Relaxed crystal structures

ReOsB3 (P63mc), relaxed in r2SCAN:
{"group": "P6_3mc", "cell": {"a": 2.905, "c": 13.117}, "sites": [["Re", "2b", "1/3", "2/3", 0.142], ["Os", "2b", "1/3", "2/3", 0.3626], ["B", "2b", "1/3", "2/3", 0.7542], ["B", "2b", "1/3", "2/3", 0.5314], ["B", "2b", "1/3", "2/3", 0.9745]]}

WOs3B6 (P-6m2), relaxed in r2SCAN:
{"group": "P-6m2", "cell": {"a": 2.907, "c": 13.211}, "sites": [["W", "1a", 0, 0, 0], ["Os", "2h", "1/3", "2/3", 0.2841], ["Os", "1d", "1/3", "2/3", 0.5], ["B", "2h", "1/3", "2/3", 0.1177], ["B", "2g", 0, 0, 0.1704], ["B", "2g", 0, 0, 0.3925]]}

W5B2C3 (P-6m2), relaxed in r2SCAN:
{"group": "P-6m2", "cell": {"a": 2.929, "c": 14.529}, "sites": [["W", "2g", 0, 0, 0.0982], ["W", "2g", 0, 0, 0.3048], ["W", "1b", 0, 0, 0.5], ["C", "1c", "1/3", "2/3", 0], ["B", "2h", "1/3", "2/3", 0.201], ["C", "2h", "1/3", "2/3", 0.4027]]}

W7Re2B4C7 (P3m1), relaxed in r2SCAN:
{"group": "P3m1", "cell": {"a": 2.908, "c": 27.37}, "sites": [["Re", "1b", "1/3", "2/3", 0], ["Re", "1a", 0, 0, 0.8644], ["W", "1a", 0, 0, 0.139], ["W", "1a", 0, 0, 0.2429], ["W", "1a", 0, 0, 0.3467], ["W", "1a", 0, 0, 0.4503], ["W", "1a", 0, 0, 0.554], ["W", "1a", 0, 0, 0.6576], ["W", "1a", 0, 0, 0.7613], ["B", "1a", 0, 0, 0.0566], ["B", "1b", "1/3", "2/3", 0.0806], ["B", "1b", "1/3", "2/3", 0.9189], ["B", "1a", 0, 0, 0.9455], ["C", "1b", "1/3", "2/3", 0.1908], ["C", "1b", "1/3", "2/3", 0.2946], ["C", "1b", "1/3", "2/3", 0.3984], ["C", "1b", "1/3", "2/3", 0.5023], ["C", "1b", "1/3", "2/3", 0.6061], ["C", "1b", "1/3", "2/3", 0.7099], ["C", "1b", "1/3", "2/3", 0.8143]]}

W7Re2B4C7 (P-6m2), relaxed in r2SCAN:
{"group": "P-6m2", "cell": {"a": 2.907, "c": 27.396}, "sites": [["W", "1a", 0, 0, 0], ["W", "2g", 0, 0, 0.1036], ["W", "2g", 0, 0, 0.2074], ["W", "2h", "1/3", "2/3", 0.4483], ["Re", "2h", "1/3", "2/3", 0.3456], ["B", "2h", "1/3", "2/3", 0.2656], ["B", "2g", 0, 0, 0.2895], ["C", "2h", "1/3", "2/3", 0.052], ["C", "2h", "1/3", "2/3", 0.1559], ["C", "2g", 0, 0, 0.3957], ["C", "1b", 0, 0, 0.5]]}

W7Re2B4C7 (Pmm2), relaxed in r2SCAN:
{"group": "Pmm2", "cell": {"a": 2.904, "b": 27.397, "c": 5.036}, "sites": [["W", "1a", 0, 0, 0], ["W", "1c", 0.5, 0, 0.4999], ["W", "2g", 0, 0.1035, 0.0008], ["W", "2h", 0.5, 0.1036, 0.4992], ["Re", "2g", 0, 0.2071, -0.0011], ["W", "2h", 0.5, 0.2066, 0.5005], ["Re", "2g", 0, 0.3448, 0.3341], ["W", "2h", 0.5, 0.3452, 0.8327], ["W", "2g", 0, 0.4482, 0.3323], ["W", "2h", 0.5, 0.4482, 0.8339], ["B", "2g", 0, 0.2641, 0.332], ["B", "2h", 0.5, 0.2637, 0.8342], ["B", "2g", 0, 0.2877, 0.0011], ["B", "2h", 0.5, 0.2881, 0.4989], ["C", "2g", 0, 0.0519, 0.333], ["C", "2h", 0.5, 0.052, 0.8336], ["C", "2g", 0, 0.156, 0.3321], ["C", "2h", 0.5, 0.1566, 0.8346], ["C", "2g", 0, 0.396, 0.0011], ["C", "2h", 0.5, 0.3954, 0.4984], ["C", "1b", 0, 0.5, 0.0004], ["C", "1d", 0.5, 0.5, 0.4991]]}

ReRuB3 (P63mc), relaxed in r2SCAN:
{"group": "P6_3mc", "cell": {"a": 2.899, "c": 13.063}, "sites": [["Re", "2b", "1/3", "2/3", 0.142], ["Ru", "2b", "1/3", "2/3", 0.3628], ["B", "2b", "1/3", "2/3", 0.7559], ["B", "2b", "1/3", "2/3", 0.5307], ["B", "2b", "1/3", "2/3", 0.9742]]}

W7Re2B4C7 (P3m1), relaxed in r2SCAN:
{"group": "P3m1", "cell": {"a": 2.909, "c": 54.668}, "sites": [["Re", "1b", "1/3", "2/3", 0], ["Re", "1a", 0, 0, 0.7959], ["Re", "1b", "1/3", "2/3", 0.8639], ["Re", "1a", 0, 0, 0.9318], ["W", "1a", 0, 0, 0.0697], ["W", "1a", 0, 0, 0.1217], ["W", "1a", 0, 0, 0.1736], ["W", "1a", 0, 0, 0.2255], ["W", "1a", 0, 0, 0.2774], ["W", "1a", 0, 0, 0.3293], ["W", "1a", 0, 0, 0.3811], ["W", "1a", 0, 0, 0.433], ["W", "1a", 0, 0, 0.4849], ["W", "1a", 0, 0, 0.5368], ["W", "1a", 0, 0, 0.5887], ["W", "1a", 0, 0, 0.6406], ["W", "1a", 0, 0, 0.6924], ["W", "1a", 0, 0, 0.7443], ["B", "1a", 0, 0, 0.0284], ["B", "1b", "1/3", "2/3", 0.0402], ["B", "1b", "1/3", "2/3", 0.8231], ["B", "1a", 0, 0, 0.8362], ["B", "1a", 0, 0, 0.8911], ["B", "1b", "1/3", "2/3", 0.9046], ["B", "1b", "1/3", "2/3", 0.9596], ["B", "1a", 0, 0, 0.9728], ["C", "1b", "1/3", "2/3", 0.0955], ["C", "1b", "1/3", "2/3", 0.1475], ["C", "1b", "1/3", "2/3", 0.1995], ["C", "1b", "1/3", "2/3", 0.2514], ["C", "1b", "1/3", "2/3", 0.3033], ["C", "1b", "1/3", "2/3", 0.3552], ["C", "1b", "1/3", "2/3", 0.4071], ["C", "1b", "1/3", "2/3", 0.459], ["C", "1b", "1/3", "2/3", 0.5109], ["C", "1b", "1/3", "2/3", 0.5628], ["C", "1b", "1/3", "2/3", 0.6147], ["C", "1b", "1/3", "2/3", 0.6667], ["C", "1b", "1/3", "2/3", 0.7186], ["C", "1b", "1/3", "2/3", 0.7709]]}

ReOsB3 (Pnnm), relaxed in r2SCAN:
{"group": "Pnnm", "cell": {"a": 5.03, "b": 13.128, "c": 2.9}, "sites": [["Re", "4g", 0.3341, 0.1396, 0], ["Os", "4g", 0.3337, 0.3601, 0], ["B", "4g", 0.6673, 0.2493, 0], ["B", "4g", 0.6658, 0.0281, 0], ["B", "4g", 0.6677, 0.4713, 0]]}
